Relaxed structures: Pd5InGe

One point defect at a time was put into Pd5InGe: Ge vacancy; Pd-on-In antisite. The perfect cell has 28 atoms. Its lattice was held, and the atoms relaxed.

Pd5InGe (P4/mmm), relaxed in PBEsol:
{"group": "P4/mmm", "cell": {"a": 3.996, "c": 6.92}, "sites": [["Ge", "1b", 0, 0, 0.5], ["In", "1c", 0.5, 0.5, 0], ["Pd", "1a", 0, 0, 0], ["Pd", "4i", 0, 0.5, 0.2877]]}

Pd5InGe (P4/mmm), relaxed in r2SCAN+rVV10:
{"group": "P4/mmm", "cell": {"a": 4.006, "c": 6.932}, "sites": [["Ge", "1b", 0, 0, 0.5], ["In", "1c", 0.5, 0.5, 0], ["Pd", "1a", 0, 0, 0], ["Pd", "4i", 0, 0.5, 0.2878]]}

A neutral Ge vacancy in Pd5InGe (P4/mmm), 28-atom cell, relaxed in r2SCAN:
{"group": "I4/mmm", "cell": {"a": 8.043, "c": 13.941}, "sites": [["Ge", "2b", 0, 0, 0.5], ["Ge", "4c", 0, 0.5, 0], ["In", "8f", 0.25, 0.25, 0.25], ["Pd", "4d", 0, 0.5, 0.25], ["Pd", "4e", 0, 0, 0.248], ["Pd", "16n", 0, 0.2441, 0.1023], ["Pd", "16n", 0, 0.2506, 0.3938]]}

A neutral Ge vacancy in Pd5InGe (P4/mmm), 28-atom cell, relaxed in PBEsol:
{"group": "I4/mmm", "cell": {"a": 7.993, "c": 13.84}, "sites": [["Ge", "2b", 0, 0, 0.5], ["Ge", "4c", 0, 0.5, 0], ["In", "8f", 0.25, 0.25, 0.25], ["Pd", "4d", 0, 0.5, 0.25], ["Pd", "4e", 0, 0, 0.248], ["Pd", "16n", 0, 0.2431, 0.102], ["Pd", "16n", 0, 0.2507, 0.3936]]}

A neutral Ge vacancy in Pd5InGe (P4/mmm), 28-atom cell, relaxed in r2SCAN+rVV10:
{"group": "I4/mmm", "cell": {"a": 8.012, "c": 13.864}, "sites": [["Ge", "2b", 0, 0, 0.5], ["Ge", "4c", 0, 0.5, 0], ["In", "8f", 0.25, 0.25, 0.25], ["Pd", "4d", 0, 0.5, 0.25], ["Pd", "4e", 0, 0, 0.2481], ["Pd", "16n", 0, 0.2435, 0.1021], ["Pd", "16n", 0, 0.2506, 0.3937]]}

A neutral Pd-on-In antisite in Pd5InGe (P4/mmm), 28-atom cell, relaxed in r2SCAN:
{"group": "I4/mmm", "cell": {"a": 8.043, "c": 13.941}, "sites": [["Ge", "8f", 0.25, 0.25, 0.25], ["In", "2b", 0, 0, 0.5], ["In", "4c", 0, 0.5, 0], ["Pd", "2a", 0, 0, 0], ["Pd", "8h", 0.2492, 0.2492, 0], ["Pd", "16n", 0, 0.2454, 0.1436], ["Pd", "16n", 0, 0.252, 0.3559]]}

A neutral Pd-on-In antisite in Pd5InGe (P4/mmm), 28-atom cell, relaxed in PBEsol:
{"group": "I4/mmm", "cell": {"a": 7.993, "c": 13.84}, "sites": [["Ge", "8f", 0.25, 0.25, 0.25], ["In", "2a", 0, 0, 0], ["In", "4c", 0, 0.5, 0], ["Pd", "2b", 0, 0, 0.5], ["Pd", "8h", 0.2485, 0.2485, 0.5], ["Pd", "16n", 0, 0.2448, 0.3569], ["Pd", "16n", 0, 0.252, 0.1439]]}

A neutral Pd-on-In antisite in Pd5InGe (P4/mmm), 28-atom cell, relaxed in r2SCAN+rVV10:
{"group": "I4/mmm", "cell": {"a": 8.012, "c": 13.864}, "sites": [["Ge", "8f", 0.25, 0.25, 0.25], ["In", "2b", 0, 0, 0.5], ["In", "4c", 0, 0.5, 0], ["Pd", "2a", 0, 0, 0], ["Pd", "8h", 0.2492, 0.2492, 0], ["Pd", "16n", 0, 0.2455, 0.1434], ["Pd", "16n", 0, 0.2519, 0.3559]]}
